Relaxed structures: GaHf on amorphous ZrO2

The learned potential PET-MAD made the oxide and the electrode by melting and quenching. DFT then relaxed the atoms toward forces of 0.1 eV/Å.

A periodic stack of oxide and electrode (Ga30Hf29O84Zr42), relaxed in r2SCAN:
185
Lattice="10.5 0 0 0 10.5 0 0 0 25.3788" pbc="T T T"
O 10.323 8.152 0.086
Zr 0.592 10.024 0.072
Zr 6.331 8.162 0.205
Zr 7.677 1.45 0.376
Zr 3.946 10.351 0.385
Zr 3.645 3.151 0.527
O 0.544 5.141 0.577
O 6.131 10.482 0.97
O 1.754 2.538 1.167
O 7.276 3.389 1.17
O 4.526 8.498 1.234
O 5.874 6.322 1.286
Zr 9.864 6.52 1.264
O 9.728 2.438 1.473
O 7.949 8.12 1.511
O 2.172 10.272 1.635
O 4.328 1.575 1.728
O 3.715 4.71 1.96
O 2.04 7.259 1.98
O 10.383 10.175 2.167
Zr 4.04 6.907 2.334
O 7.854 1.028 2.491
O 8.82 5.22 2.574
Zr 0.893 1.579 2.732
Zr 8.532 9.496 2.781
Zr 8.298 3.169 2.939
Zr 5.701 0.8 3.076
Zr 1.447 8.751 3.133
O 10.012 7.551 3.166
O 3.468 8.42 3.741
O 6.678 9.615 3.73
O 2.421 2.603 3.778
O 6.337 2.589 3.812
O 10.084 2.611 3.979
Zr 3.616 4.284 3.987
O 4.958 5.936 4.141
O 1.381 0.256 4.375
Zr 8.916 6.131 4.408
O 4.328 0.403 4.709
O 2.267 5.392 4.71
O 9.157 9.49 4.746
O 8.133 4.13 4.817
O 7.482 7.194 5.281
O 1.353 8.277 5.272
Zr 2.85 1.679 5.525
O 4.375 3.153 5.579
O 10.329 5.44 5.603
Zr 3.543 9.07 5.659
Zr 7.279 9.51 5.724
Zr 6.474 3.01 5.898
Zr 10 3.266 5.911
Zr 5.58 6.555 5.991
O 5.488 8.636 6.046
O 7.029 0.994 6.112
Zr 0.178 9.946 6.188
Zr 1.582 6.466 6.309
O 3.58 7.047 6.337
O 9.77 1.257 6.367
O 1.415 2.889 6.484
O 2.348 0.006 6.68
O 6.381 4.875 6.77
O 8.352 3.209 7.182
O 8.615 9.508 7.293
Hf 8.279 1.184 7.941
Ga 1.304 2.289 8.431
Ga 0.689 8.469 8.511
Hf 7.632 4.65 8.564
Ga 10.038 6.186 8.772
Ga 5.205 9.673 8.793
Hf 2.522 10.405 8.826
Hf 8.265 8.281 8.951
Ga 1.986 5.466 9.133
Ga 5.99 2.303 9.196
Ga 4.662 4.431 9.232
Ga 5.788 6.838 9.34
Ga 3.292 7.836 9.375
Ga 10.407 3.573 9.982
Hf 10.204 0.309 10.257
Hf 2.768 3.072 10.61
Ga 4.474 0.952 10.787
Hf 7.001 10.3 10.794
Hf 8.243 2.471 11.038
Hf 1.179 7.951 11.151
Hf 9.015 5.614 11.436
Hf 3.695 5.982 11.357
Hf 6.245 4.574 11.461
Ga 2.071 0.424 11.632
Ga 6.677 7.562 11.669
Ga 9.008 8.507 11.667
Ga 1.114 5.204 12.012
Hf 4.039 8.936 11.961
Hf 0.354 2.493 12.649
Ga 8.963 0.291 12.724
Ga 6.359 1.774 12.94
Ga 2.637 3.894 13.417
Ga 8.17 3.914 13.481
Ga 5.153 6.821 13.494
Ga 10.325 7.303 13.502
Hf 3.729 1.236 13.799
Hf 2.457 6.869 14.024
Hf 6.493 9.519 14.104
Hf 1.213 9.957 14.081
Hf 5.24 4.116 14.344
Hf 7.732 6.532 14.281
Ga 3.881 9.05 14.817
Hf 10.41 4.909 14.873
Ga 9.088 9.199 14.904
Hf 9.012 1.66 14.964
Ga 6.142 1.607 15.6
Hf 1.426 2.364 15.605
Ga 2.839 4.832 15.886
Ga 0.621 7.86 16.002
Hf 5.121 6.609 16.235
Hf 7.554 4.301 16.313
Ga 2.711 0.222 16.424
Ga 7.745 10.336 16.693
Hf 10.461 0.033 17.196
Hf 4.266 2.808 17.2
Ga 9.745 2.902 17.279
Hf 8.535 7.409 17.251
Hf 5.103 9.771 17.265
O 4.782 7.827 17.796
Zr 0.908 5.556 18.074
Ga 5.816 4.784 18.187
O 9.562 6.305 18.69
O 2.324 6.717 18.714
O 1.712 3.913 19.026
O 7.586 8.081 18.955
O 9.979 0.337 19.239
O 4.041 2.355 19.179
O 4.493 9.866 19.221
O 7.23 1.333 19.394
Zr 8.133 10.057 19.534
Zr 7.868 3.173 19.587
O 1.839 0.482 19.726
Zr 3.74 7.825 19.666
Zr 0.683 2.301 19.779
Zr 3.519 4.287 20.167
Zr 3.751 0.794 20.428
O 4.614 6.17 20.387
Zr 8.424 6.855 20.41
O 9.71 3.515 20.562
O 9.597 8.58 20.611
O 7.529 5.009 20.727
O 2.131 8.383 20.942
Zr 0.674 9.809 20.995
O 2.518 2.572 21.227
O 2.103 5.249 21.229
O 4.595 8.703 21.584
O 7.888 10.313 21.643
O 0.126 1.288 21.733
O 6.89 7.553 21.659
O 4.86 3.963 21.781
O 5.194 0.975 21.898
O 7.742 2.509 21.855
O 2.55 0.034 22.218
Zr 5.659 6.003 22.248
O 9.329 6.256 22.238
Zr 8.9 4.188 22.404
Zr 6.214 9.541 22.563
Zr 5.968 2.624 22.888
Zr 3.006 8.471 22.944
Zr 9.021 0.852 23.066
Zr 2.141 1.815 23.071
Zr 1.89 5.454 23.087
O 3.709 6.508 23.075
O 10.284 9.595 23.099
O 0.253 4.097 23.247
O 7.008 4.599 23.247
O 1.17 7.289 23.317
Zr 9.463 7.754 23.605
O 6.909 0.979 23.883
O 7.648 8.714 23.964
O 8.854 2.741 24.243
O 5.978 6.66 24.204
O 4.922 9.264 24.156
O 2.446 3.71 24.289
O 0.674 1.358 24.361
O 3.649 1.448 24.476
O 2.368 9.44 24.648
O 5.345 3.534 24.787
O 8.587 6.096 25.066
O 9.086 0.206 25.18
Zr 0.246 3.308 25.249
Zr 6.764 5.05 25.325

A periodic stack of oxide and electrode (Ga30Hf29O84Zr42), relaxed in r2SCAN:
185
Lattice="10.5 0 0 0 10.5 0 0 0 25.4633" pbc="T T T"
Zr 8.221 9.175 0.012
Zr 6.377 6.128 0.132
Zr 8.017 2.422 0.205
Zr 2.147 5.406 0.208
O 0.726 0.734 0.483
Zr 2.268 2.081 0.649
O 4.355 6.414 0.61
O 8.617 0.571 0.746
O 6.186 1.533 0.829
O 6.584 4.215 0.934
O 8.237 6.753 1.09
O 2.117 7.256 1.302
O 6.763 9.109 1.394
O 2.946 3.957 1.618
Zr 9.128 5.007 1.718
Zr 5.035 3.17 1.763
O 3.631 1.163 1.926
O 0.595 5.099 1.878
O 9.474 9.009 1.871
O 4.133 8.831 2.049
O 9.007 2.811 2.096
Zr 9.985 0.73 2.248
Zr 5.465 10.478 2.325
O 1.186 2.067 2.548
O 6.13 6.797 2.604
Zr 0.812 8.034 2.717
Zr 3.989 6.986 2.796
Zr 7.793 8.113 2.943
O 1.013 10.029 2.984
O 5.76 1.944 3.233
O 7.925 4.744 3.35
Zr 1.663 3.968 3.473
O 5.081 4.371 3.457
Zr 2.53 0.723 3.75
O 9.831 7.109 3.743
O 7.046 9.864 3.778
O 2.572 5.644 3.913
O 2.359 8.068 3.978
O 9.188 1.072 4.083
O 3.053 2.649 4.295
Zr 8.709 3.084 4.316
O 4.345 10.486 4.261
Zr 6.386 5.697 4.474
O 0.013 3.796 4.557
O 4.673 6.877 4.717
O 7.509 7.38 4.826
Zr 5.084 2.776 5.006
O 7.167 2.173 5.427
O 1.986 0.037 5.622
Zr 7.785 0.172 5.63
Zr 2.801 6.845 5.66
O 8.281 5.103 5.835
Zr 9.279 7.008 5.846
O 9.184 9.084 5.899
O 5.752 4.447 6.005
O 0.872 7.7 6.391
Zr 4.041 10.078 6.359
O 4.206 1.709 6.535
Zr 0.408 9.937 6.739
O 6.119 10.123 6.713
O 9.444 0.965 6.793
O 3.913 8.067 6.92
Hf 7.166 4.849 7.501
Ga 2.81 4.947 7.734
Hf 3.677 2.192 8.421
Hf 1.195 7.337 8.506
Hf 9.07 1.597 8.656
Ga 0.889 3.279 8.655
Hf 4.385 7.328 8.827
Hf 6.039 10.457 8.812
Ga 7.394 7.247 8.85
Ga 2.912 10.036 8.949
Ga 6.421 2.583 8.952
Ga 9.636 5.519 8.966
Ga 4.68 4.647 9.499
Ga 0.392 9.844 9.637
Ga 8.391 9.618 9.829
Hf 7.352 4.733 10.493
Hf 1.924 5.135 10.505
Hf 1.751 1.685 10.83
Ga 9.768 2.949 11.028
Ga 7.458 1.524 11.132
Hf 2.494 8.187 11.063
Ga 4.129 0.133 11.171
Hf 9.944 7.637 11.292
Hf 6.368 8.405 11.26
Hf 4.985 2.736 11.549
Hf 4.718 5.953 12.063
Hf 9.909 0.318 12.173
Ga 9.734 5.064 12.207
Ga 7.562 6.357 12.716
Ga 2.743 3.733 12.783
Ga 1.592 6.206 13.079
Hf 7.552 3.502 13.213
Ga 4.199 8.763 13.196
Ga 1.176 8.78 13.421
Hf 6.062 0.493 13.537
Hf 2.761 0.796 13.7
Hf 0.292 2.808 13.692
Ga 8.441 9.047 13.711
Ga 8.567 1.294 14.516
Hf 4.78 3.407 14.53
Hf 9.749 6.257 14.689
Ga 3.836 6.456 14.732
Hf 6.302 7.777 14.768
Ga 6.866 5.154 15.376
Hf 0.128 10.18 15.405
Hf 1.885 4.622 15.533
Ga 4.825 0.785 15.971
Ga 9.488 3.965 16.141
Ga 1.365 1.943 16.315
Ga 9.152 8.177 16.43
Ga 2.577 10.074 16.461
Hf 6.987 2.656 16.623
Hf 1.599 7.423 16.563
Hf 7.319 10.102 16.556
Ga 4.41 8.437 16.841
Ga 3.643 2.865 16.919
Ga 9.409 1.493 17.017
Hf 4.405 5.626 17.247
Hf 7.948 6.142 17.715
O 1.198 7.119 18.515
O 5.988 6.014 18.614
O 7.208 9.766 18.627
O 7.024 3.064 18.733
O 3.46 4.851 18.97
Zr 1.461 5.047 19.052
O 9.139 5.314 19.346
O 7.871 7.577 19.345
Zr 5.704 8.208 19.349
Zr 6.587 1.059 19.385
O 0.357 9.748 19.527
O 0.378 3.152 19.601
Zr 5.305 4.115 19.591
O 4.743 2.153 19.693
Zr 8.827 3.323 19.889
Zr 8.942 9.337 19.854
O 8.922 1.135 20.029
O 5.245 10.091 20.084
Zr 1.789 8.242 20.182
Zr 0.845 1.147 20.376
O 3.881 7.767 20.422
O 2.474 10.252 20.543
O 1.887 6.077 20.725
O 7.107 4.616 20.829
Zr 8.196 6.381 21.005
O 9.814 7.831 21.107
Zr 4.022 0.892 21.171
O 6.813 1.939 21.306
O 2.373 2.134 21.32
O 6.404 7.378 21.422
O 4.504 4.803 21.501
O 7.803 9.775 21.534
O 8.995 3.184 21.933
O 10.482 0.574 22.114
Zr 3.564 6.543 22.084
O 1.825 7.954 22.257
Zr 8.36 1.161 22.435
O 1.062 4.064 22.351
Zr 6.166 3.808 22.494
O 4.581 2.454 22.692
O 9.223 5.86 22.696
Zr 6.219 8.857 22.842
O 4.875 10.399 22.75
Zr 2.68 3.304 23.129
Zr 0.102 7.406 23.111
Zr 10.053 4.068 23.55
O 4.424 7.812 23.53
O 6.3 5.228 23.835
O 3.084 5.284 23.801
O 6.944 2.448 23.87
O 2.372 1.355 23.987
O 7.246 10.399 23.981
Zr 0.762 0.141 24.062
O 9.512 1.927 24.123
O 9.795 8.995 24.074
Zr 5.243 1.211 24.356
O 7.022 7.823 24.412
O 0.566 6.072 24.526
O 1.92 9.092 24.637
O 1.358 3.573 24.917
O 4.118 2.73 25.237
O 8.951 4.27 25.316
Zr 3.607 8.469 25.384
O 4.65 10.12 25.42

A periodic stack of oxide and electrode (Ga30Hf29O84Zr42), relaxed in r2SCAN:
185
Lattice="10.5 0 0 0 10.5 0 0 0 25.9417" pbc="T T T"
O 4.601 2.417 0.116
Zr 7.195 5.606 0.182
Zr 9.039 8.89 0.338
Zr 3.673 7.316 0.429
O 4.965 8.947 0.478
O 2.678 0.332 0.609
Zr 10 3.93 0.6
O 8.601 2.294 0.786
O 1.227 2.589 0.876
O 5.358 6.296 1.014
O 1.918 8.141 1.027
O 7.563 7.632 1.102
Zr 6.533 2.169 1.174
O 0.074 10.352 1.221
O 0.945 5.017 1.397
O 6.44 4.157 1.546
O 5.389 0.647 1.795
O 9.987 7.74 1.789
O 8.033 10.098 1.8
O 8.61 5.222 1.918
O 3.378 3.882 1.969
Zr 6.194 9.268 2.157
Zr 1.932 9.799 2.25
Zr 1.114 6.633 2.514
O 3.298 6.728 2.514
Zr 9.456 1.087 2.599
Zr 4.768 5.169 2.632
O 9.982 3.114 2.836
Zr 1.719 3.116 3.095
Zr 8.491 7.057 3.085
O 3.846 9.471 3.122
O 7.553 1.916 3.164
O 1.118 0.969 3.342
Zr 7.991 3.919 3.507
O 6.432 7.693 3.459
O 5.886 3.883 3.836
O 1.495 8.426 3.776
O 1.826 4.897 4.003
O 10.265 6.401 4.01
O 3.472 2.276 4.132
O 6.404 10.232 4.18
Zr 3.403 7.578 4.543
Zr 4.327 0.374 4.613
O 9.396 0.709 4.615
O 7.865 5.631 4.593
O 4.406 5.808 4.591
O 8.72 8.334 4.71
Zr 7.551 1.177 5.43
O 0.965 2.913 5.37
Zr 4.688 3.523 5.361
Zr 6.711 8.48 5.429
O 8.144 3.224 5.496
O 2.659 0.098 5.612
Zr 0.831 0.887 5.608
O 4.672 8.743 5.56
O 5.529 1.701 5.717
Zr 10.455 7.716 5.713
O 1.931 6.896 5.814
Zr 1.392 4.805 6.025
O 0.198 9.602 6.447
O 3.256 4.315 6.603
Zr 7.892 5.039 6.641
O 5.934 4.505 6.725
O 7.278 9.999 6.674
O 10.064 5.748 6.766
O 7.184 7.038 6.823
Hf 4.526 5.069 8.099
Ga 2.884 0.004 8.314
Ga 2.413 6.938 8.503
Hf 10.335 9.646 8.452
Ga 7.145 0.437 8.612
Ga 9.24 1.769 8.617
Hf 7.527 8.002 8.605
Hf 10.24 6.4 8.843
Ga 3.924 2.514 9.056
Ga 4.65 7.87 9.393
Ga 7.703 5.374 9.741
Hf 1.404 1.615 9.801
Ga 9.994 3.797 10.032
Hf 6.538 2.836 10.154
Hf 4.916 0.033 10.343
Hf 2.237 4.602 10.283
Hf 2.062 8.829 10.452
Ga 4.888 5.553 10.693
Ga 9.622 8.225 10.878
Hf 8.054 0.136 11.193
Hf 6.937 7.542 11.478
Ga 0.288 0.036 11.726
Ga 3.804 2.405 11.698
Ga 1.114 6.609 11.78
Ga 8.473 2.828 12.362
Hf 9.197 5.513 12.368
Hf 0.9 3.126 12.5
Hf 3.867 7.359 12.552
Hf 2.88 0.044 12.809
Hf 6.306 4.751 12.811
Ga 3.481 4.652 12.916
Ga 5.525 9.502 12.864
Hf 6.143 1.689 13.277
Hf 10.382 8.443 13.646
Ga 7.753 9.767 13.841
Hf 9.773 1.079 14.159
Hf 1.427 5.681 14.393
Hf 6.836 7.148 14.438
Hf 3.152 2.644 14.709
Ga 2.656 8.215 14.882
Ga 1.671 0.238 15.222
Hf 7.936 3.776 15.196
Ga 9.31 6.155 15.186
Ga 0.451 3.265 15.351
Hf 4.605 10.445 15.416
Hf 4.945 5.193 15.571
Ga 8.757 8.546 15.937
Ga 7.497 0.997 15.997
Ga 5.514 2.573 16.086
Ga 4.692 7.769 16.483
Ga 0.711 7.349 16.714
Ga 2.29 4.475 16.782
Ga 9.516 2.126 17.201
Ga 6.66 9.441 17.189
Ga 2.714 9.585 17.295
Hf 10.413 9.964 17.518
Hf 1.923 1.746 17.563
Hf 10.088 4.842 17.64
Hf 7.18 6.772 17.593
O 8.252 5.323 18.775
Zr 6.077 4.564 19.155
O 6.082 2.654 19.332
O 2.736 2.173 19.443
O 4.317 8.889 19.38
O 10.277 9.388 19.43
O 0.218 4.629 19.607
O 4.155 4.954 19.59
O 6.154 6.944 19.572
Zr 2.257 4.208 19.758
Zr 3.381 0.145 19.912
O 2.17 6.69 20.117
O 7.782 0.071 20.196
Zr 6.27 9.147 20.248
Zr 4.17 6.976 20.311
O 8.789 2.579 20.491
Zr 9.81 0.618 20.623
O 5.245 0.44 20.718
Zr 8.987 4.636 20.734
Zr 0.625 7.938 20.696
Zr 6.895 1.816 20.918
O 2.2 9.484 21.109
O 6.936 4.585 21.169
O 9.75 6.614 21.516
O 0.696 1.68 21.604
O 4.661 8.377 21.804
O 2.137 4.292 21.857
O 10.18 9.409 21.875
O 4.582 5.849 22.134
O 7.193 8.603 22.099
O 8.457 0.881 22.593
O 9.635 4.292 22.643
O 6.519 2.517 22.817
O 1.548 7.264 22.8
Zr 0.88 3.091 22.961
Zr 5.956 4.474 23.146
Zr 2.763 9.05 23.05
Zr 8.739 9.434 23.244
Zr 2.996 5.679 23.43
Zr 10.216 6.152 23.582
Zr 5.809 8.18 23.601
O 4.476 9.973 23.887
O 4.178 4.058 23.951
O 1.168 4.891 24.22
O 6.433 6.271 24.233
O 3.763 7.545 24.232
O 1.548 10.037 24.169
Zr 8.03 1.983 24.323
O 2.147 2.228 24.373
O 9.696 7.947 24.452
O 10.085 2.582 24.66
O 7.283 8.96 24.691
O 9.337 0.099 24.938
O 7.106 3.836 24.898
O 9.198 5.421 25.318
Zr 0.816 0.905 25.42
O 6.615 1.038 25.376
O 3.099 5.557 25.609
Zr 4.534 0.38 25.694
Zr 2.99 3.528 25.819
